Relaxed structures: Pnma CaTiO3(100) on Fm-3m Li2Se(110)

2 cells of CaTiO3(100) on 3 of Li2Se(110), with [010] along [1-1-2]; the film is strained by −3.9% and −4.3% in the plane and +3.2% along its normal. The learned potential PET-MAD placed the film on the substrate, for up to three pairs of terminations. DFT then relaxed up to 6 Å on each side of the interface, with the rest of the substrate held and the rest of the film rigid, and the same atoms of each slab alone.

The interface (28 Ca, 54 Li, 84 O, 27 Se and 28 Ti atoms), relaxed in r2SCAN+rVV10:
221
Lattice="4.2101 5.9539 0 -8.4201 5.9539 0 0 0 50.4" pbc="T T F"
Se -8.417 5.953 6.524
Se -4.207 5.953 6.524
Se 0.004 5.953 6.524
Li -6.311 4.629 6.622
Li -2.101 4.629 6.622
Li 2.109 4.629 6.622
Li -6.313 7.276 6.628
Li -2.103 7.276 6.628
Li 2.107 7.276 6.628
Li -0.001 1.465 8.607
Se -2.102 2.977 8.568
Li -4.21 4.489 8.61
Li 0.001 4.489 8.61
Li -4.211 7.419 8.607
Li -0.001 7.419 8.607
Se -6.312 8.931 8.568
Se -2.102 8.931 8.568
Li -4.21 10.443 8.61
Li -6.311 4.47 10.704
Li -2.101 4.47 10.704
Li 2.109 4.47 10.704
Se -8.419 5.954 10.72
Se -4.209 5.954 10.72
Se 0.001 5.954 10.72
Li -6.315 7.441 10.704
Li -2.105 7.441 10.704
Li 2.105 7.441 10.704
Li 0 1.488 12.798
Se -2.105 2.977 12.798
Se 2.105 2.977 12.798
Li -4.21 4.465 12.798
Li 0 4.465 12.798
Li -4.21 7.442 12.798
Li 0 7.442 12.798
Se -2.105 8.931 12.798
Li -4.21 10.419 12.798
Se 0 0 14.903
Li -2.105 1.488 14.903
Li -6.315 4.465 14.903
Li -2.105 4.465 14.903
Li 2.105 4.465 14.903
Se -4.21 5.954 14.903
Se 0 5.954 14.903
Li -6.315 7.442 14.903
Li -2.105 7.442 14.903
Li 0 1.488 17.008
Se -2.105 2.977 17.008
Se 2.105 2.977 17.008
Li -4.21 4.465 17.008
Li 0 4.465 17.008
Li -4.21 7.442 17.008
Li 0 7.442 17.008
Se -2.105 8.931 17.008
Li -4.21 10.419 17.008
Se -4.198 5.961 18.994
Li -6.313 4.478 19.09
Li -2.068 4.47 19.119
Se 4.194 5.94 19.139
Se 0.008 5.971 19.142
Li -6.334 7.435 19.101
Li -2.076 7.437 19.095
Li -2.11 1.5 19.155
Li 2.061 4.462 19.156
Li -4.197 4.475 21.03
Li -4.237 7.545 20.985
Li 0.056 1.512 21.12
Se -2.079 8.94 21.146
Li -4.179 10.336 21.242
Se 2.017 3.023 21.31
Li -0.086 4.581 21.305
Li -0.005 7.537 21.284
Se -2.039 2.956 21.371
Se -4.286 6.072 22.815
Li -5.824 4.401 23.3
Li -2.401 7.449 23.271
Li -1.624 1.38 23.395
Li 1.708 4.442 23.431
Se -0.124 6.261 23.425
Li -2.33 4.684 23.522
Li -6.369 7.253 23.458
Se -3.976 11.321 23.522
O -1.092 1.596 25.206
O 1.082 4.07 25.179
O -5.192 4.271 25.154
O -3.053 7.34 25.181
O -2.461 4.584 25.583
O -6.633 7.518 25.605
Ca -2.943 9.454 25.902
Ti 0.159 0.58 25.986
Ca 1.296 6.316 25.987
Ti -1.89 6.399 26.115
Ti -3.957 3.509 26.184
O -0.703 7.854 26.216
Ti 2.257 3.341 26.279
O 3.275 4.974 26.297
Ca -4.901 6.324 26.312
Ca -0.75 3.424 26.504
O -6.938 5.27 27.316
O -4.558 8.581 27.288
O -2.718 2.304 27.366
O -0.362 5.582 27.361
O -0.274 1.26 27.746
O 1.401 3.6 27.842
O -4.469 4.25 27.764
O -2.759 6.616 27.752
Ca -0.609 7.761 28.607
Ca -4.807 10.776 28.596
Ti -1.767 1.867 28.925
O -1.038 3.59 28.934
Ti -6.013 4.877 28.898
O -5.227 6.567 28.853
Ti -3.873 7.834 28.927
Ti 0.31 4.864 28.992
O 1.79 6.046 29.022
O -2.414 9.038 28.995
Ca -2.882 4.886 29.321
Ca -7.084 7.828 29.326
O -3.174 2.441 30.125
O -7.376 5.438 30.107
O -0.674 6.004 30.124
O -4.886 8.967 30.093
O -0.683 1.482 30.601
O 1.056 3.971 30.615
O -4.897 4.469 30.59
O -3.147 6.949 30.582
Ca 1.368 6.363 31.436
Ca -2.842 9.34 31.436
O -2.421 4.575 31.62
O -6.631 7.552 31.62
Ti -3.838 3.345 31.757
Ti -8.048 6.322 31.757
Ti -1.732 6.321 31.756
Ti -5.943 9.298 31.756
O 3.168 5.088 31.893
O -1.042 8.065 31.893
Ca -0.621 3.302 32.074
Ca -4.831 6.279 32.074
O -2.778 2.202 32.93
O -6.988 5.179 32.93
O -0.302 5.702 32.929
O -4.512 8.679 32.929
O -0.306 1.238 33.392
O 1.433 3.69 33.393
O -4.516 4.215 33.392
O -2.777 6.667 33.393
Ca -0.62 7.766 34.249
Ca -4.83 10.743 34.249
O -1.041 3.6 34.432
O -5.251 6.577 34.432
Ti -1.732 1.856 34.565
Ti -5.943 4.833 34.565
Ti 0.374 4.834 34.563
Ti -3.836 7.811 34.563
O 1.789 6.064 34.703
O -2.421 9.041 34.703
Ca -2.843 4.874 34.885
Ca -7.053 7.851 34.885
O -3.16 2.473 35.739
O -7.37 5.45 35.739
O -0.686 5.973 35.738
O -4.896 8.95 35.738
O -0.686 1.508 36.206
O 1.052 3.96 36.203
O -4.896 4.485 36.206
O -3.158 6.937 36.203
Ca 1.368 6.363 37.057
Ca -2.842 9.34 37.057
O -2.421 4.575 37.241
O -6.631 7.552 37.241
Ti -3.838 3.345 37.377
Ti -8.048 6.322 37.377
Ti -1.732 6.321 37.376
Ti -5.943 9.298 37.376
O 3.168 5.088 37.514
O -1.042 8.065 37.514
Ca -0.621 3.302 37.694
Ca -4.831 6.279 37.694
O -0.302 5.702 38.55
O -4.512 8.679 38.55
O -2.778 2.202 38.55
O -6.988 5.179 38.55
O -0.289 1.246 39.015
O 1.43 3.674 39.015
O -4.499 4.223 39.015
O -2.78 6.651 39.015
Ca -0.59 7.746 39.833
Ca -4.8 10.723 39.833
O -1.062 3.614 40.047
O -5.272 6.591 40.047
Ti -1.665 1.833 40.2
Ti -5.875 4.81 40.2
Ti 0.419 4.778 40.199
Ti -3.791 7.754 40.199
O 1.764 6.082 40.305
O -2.446 9.059 40.305
Ca -2.852 4.879 40.53
Ca -7.062 7.856 40.53
O -3.169 2.541 41.354
O -7.379 5.518 41.354
O -0.751 5.959 41.354
O -4.961 8.936 41.354
O -0.714 1.482 41.784
O 1.066 3.997 41.783
O -4.924 4.459 41.784
O -3.144 6.974 41.783
Ca 1.494 6.275 42.687
Ca -2.716 9.252 42.687
Ti -3.692 3.156 43.012
Ti -7.902 6.133 43.012
Ti -1.504 6.248 43.012
Ti -5.714 9.225 43.012
Ca -0.554 3.258 43.315
O -2.835 4.871 43.344
Ca -4.764 6.235 43.315
O -7.045 7.848 43.344
O 3.207 5.064 43.401
O -1.003 8.041 43.401
O -2.492 2.253 43.916
O -6.702 5.23 43.916
O -0.253 5.42 43.917
O -4.463 8.397 43.917

The strained slab of Pnma CaTiO3(100) alone (28 Ca, 84 O and 28 Ti atoms), relaxed in r2SCAN+rVV10:
140
Lattice="4.2101 5.9539 0 -8.4201 5.9539 0 0 0 32" pbc="T T F"
O 1.006 4.235 6.65
O -5.161 4.444 6.649
O -3.202 7.214 6.649
O -0.95 1.469 6.65
O -2.433 4.593 7.159
O -6.642 7.569 7.159
Ca 1.327 6.399 7.251
O -0.632 7.784 7.254
Ca -2.886 9.378 7.25
O -4.845 10.764 7.258
Ti -3.964 3.539 7.55
Ti -1.95 6.387 7.55
Ti 0.246 0.564 7.551
Ti 2.259 3.41 7.551
Ca -0.728 3.387 7.899
Ca -4.936 6.363 7.897
O -2.73 2.227 8.772
O -6.94 5.204 8.771
O -0.301 5.661 8.772
O -4.512 8.638 8.772
O -0.274 1.18 9.211
O 1.504 3.694 9.211
O -4.485 4.155 9.21
O -2.705 6.672 9.21
Ca -0.593 7.757 10.007
Ca -4.804 10.734 10.007
O -1.001 3.58 10.276
O -5.21 6.556 10.275
Ti -1.789 1.877 10.369
Ti -5.999 4.854 10.368
Ti 0.342 4.89 10.369
Ti -3.868 7.867 10.369
O 1.829 6.044 10.514
O -2.381 9.021 10.514
Ca 1.35 1.917 10.741
Ca -2.861 4.895 10.74
O -3.171 2.462 11.536
O -7.381 5.439 11.535
O -0.67 5.998 11.536
O -4.88 8.975 11.535
O -0.676 1.509 12.032
O 1.06 3.963 12.032
O -4.886 4.486 12.032
O -3.15 6.94 12.032
Ca 1.368 6.371 12.868
Ca -2.842 9.348 12.868
O -2.42 4.583 13.053
O -6.63 7.56 13.053
Ti -3.837 3.353 13.189
Ti -8.047 6.33 13.189
Ti -1.732 6.328 13.188
Ti -5.942 9.305 13.188
O 3.169 5.096 13.325
O -1.041 8.073 13.325
Ca -0.62 3.309 13.506
Ca -4.83 6.286 13.506
O -2.777 2.21 14.362
O -6.988 5.187 14.362
O -0.301 5.71 14.361
O -4.512 8.687 14.361
O -0.305 1.245 14.825
O 1.433 3.698 14.825
O -4.515 4.222 14.825
O -2.777 6.675 14.825
Ca -0.62 7.774 15.681
Ca -4.83 10.751 15.681
O -1.04 3.607 15.864
O -5.25 6.584 15.864
Ti -1.732 1.863 15.998
Ti -5.942 4.84 15.998
Ti 0.375 4.842 15.995
Ti -3.835 7.819 15.995
O 1.79 6.072 16.135
O -2.42 9.049 16.135
Ca -2.842 4.881 16.317
Ca -7.052 7.859 16.317
O -3.16 2.48 17.171
O -7.37 5.457 17.171
O -0.685 5.981 17.17
O -4.895 8.958 17.17
O -0.685 1.516 17.638
O 1.053 3.967 17.635
O -4.895 4.493 17.638
O -3.157 6.944 17.635
Ca 1.368 6.371 18.489
Ca -2.842 9.348 18.489
O -2.42 4.583 18.673
O -6.63 7.56 18.673
Ti -3.837 3.353 18.809
Ti -8.047 6.33 18.809
Ti -1.732 6.328 18.808
Ti -5.942 9.305 18.808
O 3.169 5.096 18.946
O -1.041 8.073 18.946
Ca -0.62 3.309 19.127
Ca -4.83 6.286 19.127
O -2.777 2.21 19.982
O -6.988 5.187 19.982
O -0.301 5.71 19.982
O -4.512 8.687 19.982
O -0.288 1.253 20.447
O 1.431 3.682 20.447
O -4.498 4.23 20.447
O -2.779 6.659 20.447
Ca -0.59 7.753 21.265
Ca -4.8 10.73 21.265
O -1.061 3.622 21.479
O -5.271 6.599 21.479
Ti -1.664 1.84 21.632
Ti -5.874 4.817 21.632
Ti 0.42 4.785 21.631
Ti -3.79 7.762 21.631
O 1.765 6.09 21.737
O -2.445 9.066 21.737
Ca -2.851 4.887 21.962
Ca -7.061 7.864 21.962
O -3.168 2.549 22.786
O -7.378 5.526 22.786
O -0.75 5.967 22.787
O -4.96 8.944 22.787
O -0.713 1.49 23.216
O 1.067 4.005 23.215
O -4.923 4.467 23.216
O -3.144 6.982 23.215
Ca 1.495 6.282 24.119
Ca -2.715 9.259 24.119
Ti -3.691 3.164 24.444
Ti -7.901 6.141 24.444
Ti -1.504 6.256 24.444
Ti -5.714 9.233 24.444
Ca -0.553 3.265 24.747
Ca -4.764 6.242 24.747
O -2.834 4.878 24.776
O 3.208 5.071 24.834
O -7.044 7.855 24.776
O -1.002 8.048 24.834
O -2.491 2.26 25.348
O -6.701 5.237 25.348
O -0.253 5.427 25.349
O -4.463 8.404 25.349
